Relaxed structures from a DFT study of MgCp2 adsorbed on α-cristobalite SiO2(101) with 2.4 OSiMe3 and 2.4 OH per nm²

They can include metastable forms and reference structures, such as a clean host or a free molecule. Learned potentials proposed many of the starting structures, and made any amorphous part.

A slab (C22H58MgO64Si36), relaxed in r2SCAN+rVV10 with the first 40 atoms held:
181
Lattice="12.8567 0 0 -2.0524 12.6918 0 0 0 33" pbc="T T F"
H 7.08 2.814 5
H 3.353 5.987 5
H -0.375 9.16 5
H 8.755 12.333 5
H 1.73 0.184 5.474
H 10.859 3.357 5.474
H 7.132 6.53 5.474
H 3.405 9.703 5.474
O 5.86 1.102 6.332
O 2.133 4.275 6.332
O 11.262 7.448 6.332
O 7.535 10.621 6.332
Si 6.589 2.542 6.355
Si 2.862 5.715 6.355
Si -0.866 8.888 6.355
Si 8.264 12.061 6.355
Si 2.254 0.294 6.843
O 9.267 0.518 6.773
Si 11.383 3.467 6.843
O 5.539 3.691 6.773
Si 7.656 6.64 6.843
O 1.812 6.864 6.773
Si 3.929 9.813 6.843
O 10.941 10.037 6.773
O 0 2.816 6.898
O 9.129 5.989 6.898
O 5.402 9.162 6.898
O 1.675 12.335 6.898
Si 5.232 0.017 7.345
O 2.383 1.84 7.29
Si 1.505 3.19 7.345
O 11.512 5.013 7.29
Si 10.634 6.363 7.345
O 7.785 8.186 7.29
Si 6.907 9.536 7.345
O 4.058 11.358 7.29
O 7.806 2.577 7.414
O 4.078 5.75 7.414
O 0.351 8.923 7.414
O 9.48 12.096 7.414
Si 9.104 1.722 7.834
Si 5.377 4.891 7.847
Si 1.649 8.069 7.84
O 10.411 2.671 7.866
O 6.681 5.845 7.866
O 2.957 9.016 7.866
Si 10.778 11.234 7.855
O -0.774 12.19 7.865
O 5.277 0.629 8.838
O 10.678 7.001 8.828
O 6.931 10.153 8.845
O 1.527 3.797 8.851
O 8.879 1.121 9.307
O 5.182 4.296 9.335
O 1.431 7.488 9.326
O 10.585 10.64 9.346
O 9.578 5.079 10.206
Si 4.823 0.197 10.324
O 0.472 1.892 10.304
Si 10.23 6.557 10.312
O 5.843 8.243 10.259
Si 6.488 9.723 10.339
O 2.095 11.421 10.256
Si 1.11 3.375 10.355
O 11.085 0.57 10.662
O 3.616 6.932 10.7
Si 9.592 1.168 10.75
O 7.362 3.763 10.756
Si 5.855 4.333 10.804
Si 2.122 7.531 10.782
O -0.125 10.091 10.806
Si -1.633 10.67 10.834
O 3.721 1.243 10.867
O 9.121 7.584 10.876
O 5.385 10.747 10.931
O 0.005 4.393 10.954
O 6.089 0.247 11.322
Si 12.54 0.883 11.298
O 9.691 2.682 11.315
O 2.389 3.439 11.339
Si 8.868 4.071 11.258
O 11.502 6.595 11.301
Si 5.092 7.236 11.28
O 7.746 9.764 11.345
Si 1.373 10.427 11.317
O 5.914 5.848 11.38
O 2.2 9.037 11.378
O -1.559 12.184 11.407
O 8.707 0.265 11.739
Si 3.624 2.525 11.847
O 4.977 3.409 11.789
O 1.249 6.609 11.764
O 10.321 9.757 11.813
Si 5.301 12.081 11.849
Si -0.106 5.734 11.857
Si 8.978 8.858 11.868
O 12.44 1.483 12.802
O 8.932 4.677 12.76
O 5.056 7.837 12.788
O 1.408 11.056 12.814
H 12.071 2.363 12.921
H 8.454 5.491 12.945
H 4.653 8.699 12.928
H 1.085 11.955 12.938
O 3.388 1.991 13.345
O -0.313 5.363 13.407
O 8.703 8.325 13.353
O 5.132 11.707 13.402
H -0.058 8.438 13.469
H 7.656 2.162 13.64
H 11.102 8.093 13.805
H 5.976 1.742 13.973
H 3.851 4.96 14.198
H 6.746 6.056 14.218
C -0.752 8.062 14.228
H 9.884 0.494 14.274
H 6.376 9.867 14.284
C 6.99 1.701 14.374
H 0.937 3.604 14.357
H 2.191 6.817 14.602
H 5.231 3.995 14.722
Si 5.472 12.645 14.746
Si -0.23 6.354 14.754
Si 8.023 8.084 14.844
Si 3.171 2.659 14.858
C 4.183 4.221 14.931
H 0.82 1.983 15.04
H 8.268 5.576 15.012
C 7.465 6.314 15.002
C 1.355 2.932 15.108
H -0.719 8.764 15.062
C 6.549 9.185 15.115
C 7.306 12.666 15.08
H 7.741 11.671 15.173
H 7.027 2.322 15.274
H 5.643 8.592 15.251
C 1.51 6.491 15.393
H 10.488 5.473 15.636
H 1.893 5.561 15.809
H 3.451 11.771 15.841
H 4.13 4.69 15.917
H 3.275 0.456 15.978
H 9.568 0.512 16.009
C 11.515 5.534 16.001
H 6.928 6.216 15.95
H 9.711 9.491 15.978
H 6.696 9.786 16.014
H 12.434 0.02 16.108
H 4.838 1.275 16.074
C 3.761 1.426 16.117
H 1.155 3.364 16.092
H 10.143 7.786 16.106
C 9.309 8.485 16.127
H 0.831 10.243 16.133
C 4.493 11.897 16.14
H 11.859 4.511 16.174
H 1.535 7.249 16.182
H 4.872 10.914 16.416
H 11.51 6.048 16.965
H 4.517 12.529 17.031
H 3.514 1.773 17.124
H 8.863 8.445 17.125
C 0.69 10.146 17.202
C 10.419 12.689 17.188
H -0.803 8.491 17.375
H 1.082 1.603 17.679
H 8.949 11.092 17.704
C -0.163 9.217 17.855
C 0.404 0.835 18.018
H 2.073 11.689 18.026
C 9.661 11.836 18.03
C 1.349 10.907 18.201
Mg -0.938 11.345 18.353
C -0.029 9.405 19.253
C 0.134 0.5 19.368
C 9.982 12.146 19.376
C 0.905 10.45 19.467
H -0.542 8.843 20.021
H 0.571 0.969 20.237
H 9.561 11.676 20.253
H 1.23 10.825 20.426

A slab (C22H58MgO64Si36), relaxed in r2SCAN+rVV10 with the first 40 atoms held:
181
Lattice="12.8567 0 0 -2.0524 12.6918 0 0 0 33" pbc="T T F"
H 7.08 2.814 5
H 3.353 5.987 5
H -0.375 9.16 5
H 8.755 12.333 5
H 1.73 0.184 5.474
H 10.859 3.357 5.474
H 7.132 6.53 5.474
H 3.405 9.703 5.474
O 5.86 1.102 6.332
O 2.133 4.275 6.332
O 11.262 7.448 6.332
O 7.535 10.621 6.332
Si 6.589 2.542 6.355
Si 2.862 5.715 6.355
Si -0.866 8.888 6.355
Si 8.264 12.061 6.355
Si 2.254 0.294 6.843
O 9.267 0.518 6.773
Si 11.383 3.467 6.843
O 5.539 3.691 6.773
Si 7.656 6.64 6.843
O 1.812 6.864 6.773
Si 3.929 9.813 6.843
O 10.941 10.037 6.773
O 0 2.816 6.898
O 9.129 5.989 6.898
O 5.402 9.162 6.898
O 1.675 12.335 6.898
Si 5.232 0.017 7.345
O 2.383 1.84 7.29
Si 1.505 3.19 7.345
O 11.512 5.013 7.29
Si 10.634 6.363 7.345
O 7.785 8.186 7.29
Si 6.907 9.536 7.345
O 4.058 11.358 7.29
O 7.806 2.577 7.414
O 4.078 5.75 7.414
O 0.351 8.923 7.414
O 9.48 12.096 7.414
Si 9.104 1.723 7.833
Si 5.377 4.891 7.848
Si 1.649 8.069 7.839
O 10.411 2.671 7.866
O 6.681 5.845 7.866
O 2.957 9.016 7.866
Si 10.778 11.235 7.854
O -0.774 12.189 7.865
O 5.274 0.63 8.838
O 1.534 3.801 8.849
O 10.673 7.003 8.826
O 6.934 10.146 8.85
O 8.878 1.126 9.309
O 5.182 4.298 9.337
O 1.429 7.488 9.324
O 10.585 10.643 9.346
O 9.565 5.086 10.208
Si 4.822 0.201 10.326
O 0.472 1.89 10.282
Si 1.107 3.373 10.349
Si 10.221 6.562 10.309
O 5.839 8.247 10.275
Si 6.49 9.724 10.346
O 2.1 11.421 10.262
O 11.084 0.58 10.662
O 3.612 6.931 10.703
Si 9.592 1.178 10.751
O 7.354 3.763 10.768
Si 5.847 4.335 10.81
Si 2.117 7.528 10.781
O -0.124 10.101 10.808
Si -1.632 10.677 10.834
O 3.719 1.244 10.871
O -0.006 4.39 10.938
O 9.116 7.593 10.872
O 5.388 10.755 10.93
O 6.09 0.255 11.32
Si 12.542 0.893 11.29
O 9.687 2.692 11.319
O 2.376 3.433 11.346
Si 8.861 4.078 11.265
O 11.496 6.599 11.292
Si 5.085 7.236 11.29
Si 1.375 10.427 11.321
O 5.908 5.85 11.388
O 2.194 9.032 11.381
O 7.744 9.765 11.36
O -1.562 12.191 11.407
O 8.708 0.274 11.74
O 4.964 3.415 11.792
Si -0.117 5.728 11.843
O 1.241 6.601 11.758
O 10.323 9.763 11.812
Si 5.303 12.089 11.845
Si 3.615 2.524 11.854
Si 8.983 8.861 11.873
O 12.453 1.512 12.786
O 8.927 4.687 12.766
O 5.038 7.833 12.8
O 1.417 11.05 12.82
H 12.084 2.393 12.897
H 4.648 8.703 12.932
H 8.454 5.504 12.95
H 1.079 11.941 12.955
O 3.385 1.99 13.352
O -0.339 5.354 13.39
O 8.734 8.318 13.359
O 5.136 11.719 13.4
H -0.038 8.45 13.46
H 7.637 2.182 13.617
H 11.126 8.136 13.842
H 5.97 1.741 13.987
H 3.877 4.943 14.236
C -0.717 8.076 14.233
H 6.423 9.878 14.214
H 9.894 0.591 14.258
H 6.756 6.091 14.277
C 6.992 1.714 14.367
H 0.93 3.589 14.424
H 2.201 6.753 14.453
H 5.248 3.958 14.741
Si -0.214 6.354 14.724
Si 5.499 12.666 14.73
Si 3.181 2.636 14.877
Si 8.057 8.115 14.86
C 9.39 0.015 15.038
C 4.204 4.193 14.96
H 0.837 1.951 15.072
H 8.277 5.607 15.067
C 7.482 6.354 15.053
H -0.644 8.765 15.078
C 6.591 9.238 15.079
H 7.798 11.719 15.069
C 1.366 2.904 15.152
H 5.68 8.662 15.247
H 7.04 2.339 15.263
C 1.555 6.46 15.285
H 1.94 5.533 15.705
H 10.52 5.515 15.669
H 3.333 0.409 15.95
H 6.748 9.884 15.944
H 3.493 11.823 15.868
H 9.596 0.507 15.993
H 4.168 4.651 15.953
C 11.557 5.56 16.01
H 6.95 6.28 16.007
H 9.704 9.567 16.003
H 4.855 1.294 16.131
C 3.771 1.395 16.126
H 1.639 7.235 16.051
C 9.325 8.552 16.15
C 4.546 11.914 16.14
H 1.185 3.306 16.153
H 11.889 4.533 16.18
H 10.178 7.876 16.16
H 1.38 10.114 16.209
H 4.907 10.914 16.381
H 4.264 7.245 16.542
H 11.577 6.082 16.969
H 4.612 12.526 17.043
H 3.461 1.709 17.127
H 8.855 8.513 17.137
C 1.215 10.019 17.274
H -0.165 8.268 17.418
C 4.214 7.365 17.615
C 0.403 9.043 17.91
H 5.569 9.095 18.005
H 2.403 11.706 18.119
H 2.82 5.732 18.223
C 1.755 10.858 18.283
C 4.897 8.34 18.386
C 3.45 6.564 18.503
Mg 2.607 8.729 18.611
C 0.445 9.277 19.307
C 1.28 10.399 19.538
C 4.554 8.143 19.748
C 3.662 7.043 19.82
H -0.078 8.707 20.061
H 1.505 10.836 20.5
H 4.92 8.722 20.583
H 3.226 6.637 20.721

A slab (C22H58MgO64Si36), relaxed in r2SCAN+rVV10 with the first 40 atoms held:
181
Lattice="12.8567 0 0 -2.0524 12.6918 0 0 0 33" pbc="T T F"
H 7.08 2.814 5
H 3.353 5.987 5
H -0.375 9.16 5
H 8.755 12.333 5
H 1.73 0.184 5.474
H 10.859 3.357 5.474
H 7.132 6.53 5.474
H 3.405 9.703 5.474
O 5.86 1.102 6.332
O 2.133 4.275 6.332
O 11.262 7.448 6.332
O 7.535 10.621 6.332
Si 6.589 2.542 6.355
Si 2.862 5.715 6.355
Si -0.866 8.888 6.355
Si 8.264 12.061 6.355
Si 2.254 0.294 6.843
O 9.267 0.518 6.773
Si 11.383 3.467 6.843
O 5.539 3.691 6.773
Si 7.656 6.64 6.843
O 1.812 6.864 6.773
Si 3.929 9.813 6.843
O 10.941 10.037 6.773
O 0 2.816 6.898
O 9.129 5.989 6.898
O 5.402 9.162 6.898
O 1.675 12.335 6.898
Si 5.232 0.017 7.345
O 2.383 1.84 7.29
Si 1.505 3.19 7.345
O 11.512 5.013 7.29
Si 10.634 6.363 7.345
O 7.785 8.186 7.29
Si 6.907 9.536 7.345
O 4.058 11.358 7.29
O 7.806 2.577 7.414
O 4.078 5.75 7.414
O 0.351 8.923 7.414
O 9.48 12.096 7.414
Si 9.109 1.727 7.824
Si 5.374 4.891 7.842
Si 1.648 8.063 7.849
Si 10.773 11.237 7.849
O 10.412 2.676 7.862
O 6.679 5.844 7.865
O 2.951 9.02 7.869
O -0.771 12.18 7.866
O 1.598 3.818 8.826
O 10.703 7.031 8.823
O 6.885 10.159 8.85
O 5.26 0.553 8.876
O 8.931 1.122 9.297
O 5.168 4.267 9.314
O 1.454 7.461 9.336
O 10.516 10.667 9.34
O 9.581 5.072 10.052
O 0.726 1.779 10.233
Si 1.243 3.308 10.31
Si 10.272 6.514 10.293
O 5.827 8.283 10.316
Si 4.918 0.176 10.412
Si 6.518 9.742 10.375
O 2.22 11.38 10.495
O 11.232 0.678 10.582
O 7.401 3.738 10.65
O -0.125 10.122 10.604
Si 9.72 1.219 10.697
Si 5.903 4.328 10.75
O 3.62 6.947 10.789
Si 2.093 7.454 10.819
Si -1.643 10.651 10.793
O 0.049 4.227 10.883
O 3.82 1.214 10.973
O 9.2 7.511 10.97
Si 8.896 4.09 11.142
O 5.497 10.775 11.091
O 9.771 2.739 11.244
O 6.238 0.287 11.335
Si 12.683 0.899 11.256
O 2.516 3.457 11.282
O 5.981 5.853 11.277
O 11.549 6.413 11.273
Si 5.122 7.228 11.322
O 7.86 9.746 11.265
Si 1.295 10.358 11.33
O 2.054 8.947 11.461
O -1.54 12.135 11.453
O 8.901 0.282 11.696
O 5.086 3.411 11.788
Si -0.076 5.53 11.831
O 1.253 6.452 11.761
O 10.409 9.693 11.808
Si 3.721 2.551 11.878
Si 9.03 8.834 11.895
Si 5.465 12.174 11.92
O 8.953 4.787 12.603
O -0.225 1.58 12.726
H 12.42 2.517 12.814
H 8.355 5.518 12.791
O 5.197 7.724 12.847
O 0.979 10.939 12.854
H 0.309 11.642 12.862
H 3.461 10.034 13.171
O -0.265 4.974 13.331
H 4.535 8.254 13.315
O 3.444 2.15 13.4
O 8.692 8.424 13.4
H 10.756 7.345 13.479
O 5.39 12.043 13.521
H 9.103 2.363 13.642
H 7.348 2.233 13.741
H 2.982 5.205 13.748
H -0.439 7.88 13.72
H 6.703 6.074 13.847
H 8.184 11.376 13.787
H 10.842 0.32 14.023
H 4.71 4.933 13.991
H 2.353 7.721 14.067
C 11.563 7.391 14.203
H 6.15 9.743 14.156
C 3.233 9.779 14.195
H 1.16 0.018 14.339
C 8.284 1.999 14.261
C 3.726 4.803 14.444
H 11.007 10.215 14.406
C 8.136 12.246 14.447
Si 8.428 0.17 14.62
H 9.925 4.447 14.703
Si -0.797 5.697 14.749
C 2.648 8.572 14.667
Si 3.386 3.011 14.827
C 7.259 6.306 14.756
Si 7.876 8.065 14.81
H 0.981 3.399 14.92
H 8.056 5.575 14.905
H 11.244 8.028 15.019
Mg 1.141 10.431 15.013
C 6.513 9.287 15.074
C -0.69 11.979 15.112
H 8.295 2.578 15.188
C -1.213 10.664 15.155
H 3.858 11.616 15.249
H 3.702 5.42 15.346
C 3.441 10.629 15.302
C 10.726 4.6 15.425
H 8.565 11.95 15.408
H 1.333 1.771 15.48
H 5.702 2.587 15.548
C 1.675 2.802 15.512
H 1.519 6.047 15.618
H 6.551 6.178 15.581
H 5.655 8.824 15.571
H 11.158 3.622 15.661
H 6.872 10.086 15.723
C 4.714 2.311 15.926
H 4.663 1.22 15.955
C 0.53 5.872 16.041
C 2.549 8.676 16.079
C 8.989 8.208 16.296
H 9.507 9.168 16.335
C 0.073 12.186 16.29
H 10.303 4.998 16.35
H 9.723 7.407 16.388
C -0.774 10.066 16.367
C 5.788 12.627 16.375
H 1.619 3.139 16.549
C 3.035 9.94 16.464
H 2.647 0.396 16.568
H 6.889 0.438 16.564
H 0.273 6.744 16.647
H 0.587 5.011 16.704
H 2.155 7.926 16.746
H -1.006 9.072 16.718
H 5.698 11.591 16.697
H 8.589 0.423 17.009
H 4.634 2.681 16.951
C 0.006 11.011 17.066
H 8.34 8.156 17.177
H 3.063 10.328 17.471
H 0.491 10.85 18.016

A slab (C22H58MgO64Si36), relaxed in r2SCAN+rVV10 with the first 40 atoms held:
181
Lattice="12.8567 0 0 -2.0524 12.6918 0 0 0 33" pbc="T T F"
H 7.08 2.814 5
H 3.353 5.987 5
H -0.375 9.16 5
H 8.755 12.333 5
H 1.73 0.184 5.474
H 10.859 3.357 5.474
H 7.132 6.53 5.474
H 3.405 9.703 5.474
O 5.86 1.102 6.332
O 2.133 4.275 6.332
O 11.262 7.448 6.332
O 7.535 10.621 6.332
Si 6.589 2.542 6.355
Si 2.862 5.715 6.355
Si -0.866 8.888 6.355
Si 8.264 12.061 6.355
Si 2.254 0.294 6.843
O 9.267 0.518 6.773
Si 11.383 3.467 6.843
O 5.539 3.691 6.773
Si 7.656 6.64 6.843
O 1.812 6.864 6.773
Si 3.929 9.813 6.843
O 10.941 10.037 6.773
O 0 2.816 6.898
O 9.129 5.989 6.898
O 5.402 9.162 6.898
O 1.675 12.335 6.898
Si 5.232 0.017 7.345
O 2.383 1.84 7.29
Si 1.505 3.19 7.345
O 11.512 5.013 7.29
Si 10.634 6.363 7.345
O 7.785 8.186 7.29
Si 6.907 9.536 7.345
O 4.058 11.358 7.29
O 7.806 2.577 7.414
O 4.078 5.75 7.414
O 0.351 8.923 7.414
O 9.48 12.096 7.414
Si 9.104 1.723 7.834
Si 5.376 4.891 7.848
Si 1.649 8.069 7.84
O 10.411 2.671 7.866
O 6.681 5.844 7.866
O 2.957 9.016 7.866
Si 10.778 11.235 7.855
O -0.774 12.19 7.865
O 5.271 0.629 8.839
O 1.531 3.802 8.848
O 10.67 7.003 8.826
O 6.934 10.147 8.849
O 8.88 1.126 9.31
O 5.179 4.298 9.336
O 1.43 7.488 9.325
O 10.587 10.643 9.346
O 9.585 5.074 10.211
Si 4.831 0.193 10.328
O 0.491 1.881 10.286
Si 10.231 6.554 10.312
O 5.854 8.235 10.268
Si 6.497 9.716 10.344
O 2.115 11.411 10.263
Si 1.118 3.368 10.351
O 11.094 0.585 10.654
O 7.362 3.764 10.748
O 3.62 6.931 10.693
Si 9.598 1.172 10.751
Si 5.853 4.329 10.806
Si 2.123 7.522 10.78
O -0.118 10.1 10.802
Si -1.628 10.672 10.833
O 3.726 1.228 10.885
O 9.123 7.576 10.888
O 5.391 10.737 10.936
O 0.003 4.374 10.954
O 6.107 0.249 11.312
Si 12.55 0.889 11.29
O 9.683 2.682 11.329
O 2.395 3.432 11.336
Si 8.864 4.072 11.263
O 11.514 6.595 11.284
Si 5.093 7.23 11.285
Si 1.381 10.421 11.321
O 5.909 5.841 11.39
O 2.195 9.024 11.387
O 7.754 9.758 11.352
O -1.561 12.184 11.411
O 8.725 0.252 11.735
O 4.981 3.399 11.789
Si -0.106 5.722 11.846
O 1.256 6.586 11.756
O 10.332 9.752 11.809
Si 5.313 12.078 11.844
Si 3.626 2.518 11.855
Si 8.988 8.855 11.876
O 12.458 1.508 12.786
O 8.915 4.685 12.762
O 5.045 7.83 12.793
O 1.42 11.047 12.819
H 12.09 2.389 12.896
H 8.451 5.51 12.936
H 4.658 8.701 12.926
H 1.074 11.936 12.953
O 3.387 1.997 13.356
O -0.335 5.36 13.396
O 8.728 8.328 13.365
H -0.055 8.455 13.44
O 5.141 11.711 13.398
H 7.654 2.171 13.628
H 11.115 8.133 13.838
H 5.98 1.741 13.98
H 3.878 4.954 14.239
C -0.725 8.084 14.221
H 9.902 0.504 14.257
H 6.77 6.077 14.314
H 6.409 9.879 14.258
C 6.999 1.707 14.369
H 0.93 3.598 14.426
H 2.206 6.763 14.432
H 5.249 3.969 14.746
Si -0.207 6.37 14.723
Si 5.491 12.654 14.735
Si 3.183 2.647 14.879
Si 8.062 8.115 14.869
C 4.205 4.203 14.963
H 0.839 1.963 15.081
H 8.319 5.607 15.052
C 7.517 6.346 15.068
H -0.651 8.781 15.059
C 6.573 9.207 15.1
C 7.325 12.682 15.066
C 1.368 2.915 15.155
H 5.669 8.608 15.229
H 7.766 11.691 15.17
H 7.042 2.329 15.268
C 1.564 6.487 15.273
H 10.535 5.546 15.703
H 1.952 5.57 15.712
H 3.469 11.808 15.84
H 3.336 0.42 15.951
H 9.579 0.542 15.989
H 4.166 4.66 15.956
C 11.578 5.582 16.024
H 7.016 6.259 16.038
H 1.651 7.28 16.021
H 9.7 9.591 15.999
H 6.703 9.819 15.993
H 4.857 1.304 16.132
C 3.774 1.406 16.128
C 4.518 11.897 16.127
H 1.191 3.322 16.155
H 11.905 4.553 16.191
H 10.185 7.904 16.171
C 9.328 8.574 16.153
H 1.32 10.108 16.18
H 4.875 10.896 16.367
H 4.197 7.249 16.593
H 11.62 6.105 16.982
H 4.57 12.503 17.035
H 3.464 1.72 17.129
H 8.858 8.54 17.141
C 1.145 10.031 17.245
H -0.246 8.291 17.406
C 4.125 7.37 17.664
C 0.323 9.071 17.89
H 5.499 9.078 18.082
H 2.334 11.727 18.072
H 2.694 5.758 18.243
C 1.681 10.885 18.244
C 4.806 8.335 18.45
C 3.331 6.58 18.535
Mg 2.518 8.756 18.621
C 0.353 9.329 19.283
C 1.193 10.45 19.502
C 4.431 8.143 19.804
C 3.522 7.058 19.857
H -0.18 8.775 20.042
H 1.411 10.903 20.458
H 4.788 8.716 20.648
H 3.061 6.659 20.749
